Relaxed crystal structures

ZnInAlO4 (Cmcm), relaxed in r2SCANh:
{"group": "Cmcm", "cell": {"a": 5.755, "b": 8.773, "c": 6.332}, "sites": [["Zn", "4c", 0, 0.3357, 0.25], ["In", "4a", 0, 0, 0], ["Al", "4c", 0, 0.6495, 0.25], ["O", "8f", 0, 0.2407, 0.5214], ["O", "8g", 0.2357, 0.5145, 0.25]]}

Zn7In8Al8SnO32 (Fmm2), relaxed in r2SCANh:
{"group": "Fmm2", "cell": {"a": 11.5, "b": 12.816, "c": 17.649}, "sites": [["Zn", "4a", 0, 0, 0], ["Zn", "8b", 0.25, 0.25, 0.0898], ["Zn", "8c", 0, 0.2487, 0.339], ["Zn", "8d", 0.2494, 0, 0.2542], ["In", "8c", 0, 0.1251, 0.17], ["In", "8c", 0, 0.1274, 0.6747], ["In", "16e", 0.249, 0.1255, 0.9206], ["Al", "4a", 0, 0, 0.3416], ["Al", "4a", 0, 0, 0.8459], ["Al", "8b", 0.25, 0.25, 0.247], ["Al", "8c", 0, 0.2396, 0.996], ["Al", "8d", 0.2495, 0, 0.097], ["Sn", "4a", 0, 0, 0.5106], ["O", "8c", 0, 0.1152, 0.2901], ["O", "8c", 0, 0.1149, 0.7933], ["O", "8c", 0, 0.1277, 0.0504], ["O", "8c", 0, 0.1597, 0.5592], ["O", "8d", 0.1188, 0, 0.9126], ["O", "8d", 0.12, 0, 0.4078], ["O", "8d", 0.1315, 0, 0.6648], ["O", "8d", 0.1325, 0, 0.1647], ["O", "16e", 0.1177, 0.2488, 0.9286], ["O", "16e", 0.1328, 0.2478, 0.1801], ["O", "16e", 0.2478, 0.1136, 0.5414], ["O", "16e", 0.249, 0.136, 0.8011]]}

Zn8In7Al8SbO32 (C2/m), relaxed in r2SCANh:
{"group": "C2/m", "cell": {"a": 12.696, "b": 11.579, "c": 10.851, "beta": 125.78}, "sites": [["Zn", "4i", 0.2028, 0, 0.6611], ["Zn", "4i", 0.2927, 0, 0.3343], ["Zn", "8j", 0.043, 0.2469, 0.8356], ["In", "2a", 0, 0, 0], ["In", "4f", 0.25, 0.25, 0.5], ["In", "4h", 0, 0.2501, 0.5], ["In", "4i", 0.2492, 0, 0.0007], ["Al", "4i", 0.0508, 0, 0.3503], ["Al", "4i", 0.4479, 0, 0.645], ["Al", "8j", 0.2016, 0.2474, 0.1506], ["Sb", "2b", 0, 0.5, 0], ["O", "4i", 0.1101, 0, 0.2407], ["O", "4i", 0.1183, 0, 0.7598], ["O", "4i", 0.3828, 0, 0.2414], ["O", "4i", 0.3837, 0, 0.7492], ["O", "8j", 0.1167, 0.1182, 0.4838], ["O", "8j", 0.1187, 0.3819, 0.4881], ["O", "8j", 0.1297, 0.2506, 0.7391], ["O", "8j", 0.1321, 0.1304, 0.0156], ["O", "8j", 0.1381, 0.3628, 0.0139], ["O", "8j", 0.1402, 0.2502, 0.2585]]}

Zn8In8Al7BO32 (Fmm2), relaxed in r2SCANh:
{"group": "Fmm2", "cell": {"a": 11.441, "b": 12.598, "c": 17.436}, "sites": [["Zn", "4a", 0, 0, 0], ["Zn", "4a", 0, 0, 0.4943], ["Zn", "8b", 0.25, 0.25, 0.0842], ["Zn", "8c", 0, 0.2416, 0.3364], ["Zn", "8d", 0.2433, 0, 0.2514], ["In", "8c", 0, 0.1228, 0.1711], ["In", "8c", 0, 0.1248, 0.6679], ["In", "16e", 0.246, 0.1242, 0.4162], ["Al", "4a", 0, 0, 0.8423], ["Al", "8b", 0.25, 0.25, 0.2418], ["Al", "8c", 0, 0.2492, 0.9931], ["Al", "8d", 0.2485, 0, 0.5931], ["B", "4a", 0, 0, 0.3423], ["O", "8c", 0, 0.0968, 0.2959], ["O", "8c", 0, 0.1184, 0.7894], ["O", "8c", 0, 0.1344, 0.5469], ["O", "8c", 0, 0.1353, 0.0491], ["O", "8d", 0.1065, 0, 0.4006], ["O", "8d", 0.1196, 0, 0.91], ["O", "8d", 0.1321, 0, 0.1601], ["O", "8d", 0.1327, 0, 0.6621], ["O", "16e", 0.1183, 0.2489, 0.9252], ["O", "16e", 0.131, 0.2478, 0.1752], ["O", "16e", 0.2477, 0.1137, 0.537], ["O", "16e", 0.2482, 0.1363, 0.2966]]}

BiZn8In7Al8O32 (C2/m), relaxed in r2SCANh:
{"group": "C2/m", "cell": {"a": 12.72, "b": 11.593, "c": 10.866, "beta": 125.79}, "sites": [["Bi", "2a", 0, 0, 0], ["Zn", "4i", 0.2074, 0, 0.667], ["Zn", "4i", 0.2995, 0, 0.3408], ["Zn", "8j", 0.0431, 0.2538, 0.8353], ["In", "2b", 0, 0.5, 0], ["In", "4f", 0.25, 0.25, 0.5], ["In", "4h", 0, 0.2499, 0.5], ["In", "4i", 0.2517, 0, 0.9991], ["Al", "4i", 0.0532, 0, 0.3575], ["Al", "4i", 0.449, 0, 0.6503], ["Al", "8j", 0.2023, 0.2532, 0.151], ["O", "4i", 0.1161, 0, 0.7583], ["O", "4i", 0.1209, 0, 0.2583], ["O", "4i", 0.3821, 0, 0.24], ["O", "4i", 0.3897, 0, 0.7594], ["O", "8j", 0.116, 0.3816, 0.4826], ["O", "8j", 0.1193, 0.1184, 0.4899], ["O", "8j", 0.1294, 0.2491, 0.7386], ["O", "8j", 0.1319, 0.37, 0.0161], ["O", "8j", 0.1399, 0.2495, 0.2577], ["O", "8j", 0.1411, 0.139, 0.0138]]}

CdZn7In8Al8O32 (Fmm2), relaxed in r2SCANh:
{"group": "Fmm2", "cell": {"a": 11.503, "b": 12.738, "c": 17.616}, "sites": [["Cd", "4a", 0, 0, 0], ["Zn", "4a", 0, 0, 0.4915], ["Zn", "8b", 0.25, 0.25, 0.0788], ["Zn", "8c", 0, 0.2491, 0.8291], ["Zn", "8d", 0.2495, 0, 0.7435], ["In", "8c", 0, 0.1249, 0.6606], ["In", "8c", 0, 0.1268, 0.1639], ["In", "16e", 0.2498, 0.1251, 0.4103], ["Al", "4a", 0, 0, 0.3364], ["Al", "4a", 0, 0, 0.8342], ["Al", "8b", 0.25, 0.25, 0.2359], ["Al", "8c", 0, 0.2442, 0.486], ["Al", "8d", 0.2494, 0, 0.5864], ["O", "8c", 0, 0.1146, 0.2827], ["O", "8c", 0, 0.1148, 0.7806], ["O", "8c", 0, 0.1313, 0.5407], ["O", "8c", 0, 0.1503, 0.0467], ["O", "8d", 0.1181, 0, 0.4033], ["O", "8d", 0.1217, 0, 0.8983], ["O", "8d", 0.1308, 0, 0.1529], ["O", "8d", 0.1326, 0, 0.6542], ["O", "16e", 0.1178, 0.2493, 0.4185], ["O", "16e", 0.1325, 0.2485, 0.6689], ["O", "16e", 0.2481, 0.1138, 0.031], ["O", "16e", 0.2484, 0.1359, 0.2903]]}

Zn8ScIn8Al7O32 (Fmm2), relaxed in r2SCANh:
{"group": "Fmm2", "cell": {"a": 11.553, "b": 12.709, "c": 17.646}, "sites": [["Zn", "4a", 0, 0, 0], ["Zn", "4a", 0, 0, 0.4976], ["Zn", "8b", 0.25, 0.25, 0.0848], ["Zn", "8c", 0, 0.2441, 0.3344], ["Zn", "8d", 0.2449, 0, 0.2477], ["Sc", "4a", 0, 0, 0.8384], ["In", "8c", 0, 0.1251, 0.1658], ["In", "8c", 0, 0.1271, 0.6628], ["In", "16e", 0.2474, 0.1254, 0.4175], ["Al", "4a", 0, 0, 0.3414], ["Al", "8b", 0.25, 0.25, 0.2412], ["Al", "8c", 0, 0.2491, 0.9905], ["Al", "8d", 0.2489, 0, 0.5915], ["O", "8c", 0, 0.1116, 0.2853], ["O", "8c", 0, 0.1278, 0.7806], ["O", "8c", 0, 0.1361, 0.046], ["O", "8c", 0, 0.1359, 0.5441], ["O", "8d", 0.1166, 0, 0.4088], ["O", "8d", 0.1259, 0, 0.9164], ["O", "8d", 0.1321, 0, 0.158], ["O", "8d", 0.1317, 0, 0.6594], ["O", "16e", 0.1175, 0.2494, 0.9234], ["O", "16e", 0.1332, 0.248, 0.1729], ["O", "16e", 0.2473, 0.1148, 0.5375], ["O", "16e", 0.2499, 0.1353, 0.7964]]}

Zn7BeIn8Al8O32 (Fmm2), relaxed in r2SCANh:
{"group": "Fmm2", "cell": {"a": 11.503, "b": 12.562, "c": 17.45}, "sites": [["Zn", "4a", 0, 0, 0], ["Zn", "8b", 0.25, 0.25, 0.0844], ["Zn", "8c", 0, 0.2486, 0.8336], ["Zn", "8d", 0.2498, 0, 0.7481], ["Be", "4a", 0, 0, 0.4904], ["In", "8c", 0, 0.1228, 0.6617], ["In", "8c", 0, 0.1255, 0.1667], ["In", "16e", 0.2488, 0.1246, 0.4172], ["Al", "4a", 0, 0, 0.3446], ["Al", "4a", 0, 0, 0.8409], ["Al", "8b", 0.25, 0.25, 0.2411], ["Al", "8c", 0, 0.2412, 0.4904], ["Al", "8d", 0.2493, 0, 0.5912], ["O", "8c", 0, 0.1135, 0.2876], ["O", "8c", 0, 0.1138, 0.7844], ["O", "8c", 0, 0.1156, 0.5367], ["O", "8c", 0, 0.1421, 0.0458], ["O", "8d", 0.1107, 0, 0.4175], ["O", "8d", 0.1177, 0, 0.9094], ["O", "8d", 0.1315, 0, 0.1583], ["O", "8d", 0.1335, 0, 0.6596], ["O", "16e", 0.1181, 0.2492, 0.4232], ["O", "16e", 0.1317, 0.2479, 0.673], ["O", "16e", 0.2483, 0.115, 0.0371], ["O", "16e", 0.2479, 0.1353, 0.2966]]}

MgZn7In8Al8O32 (Fmm2), relaxed in r2SCANh:
{"group": "Fmm2", "cell": {"a": 11.51, "b": 12.671, "c": 17.544}, "sites": [["Mg", "4a", 0, 0, 0], ["Zn", "4a", 0, 0, 0.499], ["Zn", "8b", 0.25, 0.25, 0.4129], ["Zn", "8c", 0, 0.2496, 0.6626], ["Zn", "8d", 0.2491, 0, 0.7484], ["In", "8c", 0, 0.1251, 0.3305], ["In", "8c", 0, 0.1255, 0.8311], ["In", "16e", 0.2498, 0.125, 0.0807], ["Al", "4a", 0, 0, 0.1559], ["Al", "4a", 0, 0, 0.6558], ["Al", "8b", 0.25, 0.25, 0.2559], ["Al", "8c", 0, 0.2494, 0.5053], ["Al", "8d", 0.2488, 0, 0.4051], ["O", "8c", 0, 0.1143, 0.7107], ["O", "8c", 0, 0.1146, 0.2102], ["O", "8c", 0, 0.1348, 0.4508], ["O", "8c", 0, 0.1365, 0.9509], ["O", "8d", 0.1167, 0, 0.0873], ["O", "8d", 0.118, 0, 0.5883], ["O", "8d", 0.1319, 0, 0.3373], ["O", "8d", 0.1322, 0, 0.8384], ["O", "16e", 0.1178, 0.2497, 0.5732], ["O", "16e", 0.1323, 0.2497, 0.3234], ["O", "16e", 0.2499, 0.114, 0.9603], ["O", "16e", 0.25, 0.1357, 0.201]]}

YZn8In7Al8O32 (C2/m), relaxed in r2SCANh:
{"group": "C2/m", "cell": {"a": 12.689, "b": 11.558, "c": 10.846, "beta": 125.79}, "sites": [["Y", "2a", 0, 0, 0], ["Zn", "4i", 0.0431, 0, 0.3386], ["Zn", "4i", 0.4584, 0, 0.6662], ["Zn", "8j", 0.207, 0.252, 0.1644], ["In", "2b", 0, 0.5, 0], ["In", "4f", 0.25, 0.25, 0.5], ["In", "4h", 0, 0.25, 0.5], ["In", "4i", 0.2515, 0, 0.0004], ["Al", "4i", 0.2001, 0, 0.65], ["Al", "4i", 0.3028, 0, 0.355], ["Al", "8j", 0.0515, 0.2516, 0.85], ["O", "4i", 0.1352, 0, 0.2499], ["O", "4i", 0.1405, 0, 0.7596], ["O", "4i", 0.3587, 0, 0.2412], ["O", "4i", 0.3691, 0, 0.7596], ["O", "8j", 0.11, 0.2505, 0.7397], ["O", "8j", 0.1168, 0.3691, 0.9847], ["O", "8j", 0.1179, 0.2497, 0.2585], ["O", "8j", 0.1218, 0.1356, 0.9855], ["O", "8j", 0.1303, 0.3818, 0.5116], ["O", "8j", 0.1329, 0.1182, 0.5162]]}
